Relaxed structures: NiAl3 with Bi on 2 of 24 Al sites

The cell and atoms relaxed within their starting symmetry. The learned potential PET-MAD chose the sites of any additives.

The crystal (Al22Bi2Ni8), relaxed in r2SCAN:
{"group": "P-1", "cell": {"a": 8.172, "b": 8.333, "c": 8.911, "alpha": 109.59, "beta": 109.05, "gamma": 106.52}, "sites": [["Al", "2i", 0.0083, 0.1744, 0.0556], ["Al", "2i", 0.0581, 0.7365, 0.4447], ["Al", "2i", 0.0805, 0.0724, 0.7582], ["Al", "2i", 0.1326, 0.4492, 0.9445], ["Al", "2i", 0.1716, 0.6668, 0.7537], ["Al", "2i", 0.2057, 0.3709, 0.4445], ["Al", "2i", 0.2633, 0.1222, 0.5548], ["Al", "2i", 0.3786, 0.0554, 0.0547], ["Al", "2i", 0.4053, 0.4187, 0.2502], ["Al", "2i", 0.418, 0.737, 0.5618], ["Al", "2i", 0.4689, 0.3187, 0.9456], ["Bi", "2i", 0.3443, 0.8322, 0.2603], ["Ni", "2i", 0.1397, 0.5089, 0.2473], ["Ni", "2i", 0.226, 0.097, 0.2534], ["Ni", "2i", 0.2926, 0.4262, 0.7531], ["Ni", "2i", 0.3241, 0.9604, 0.7481]]}
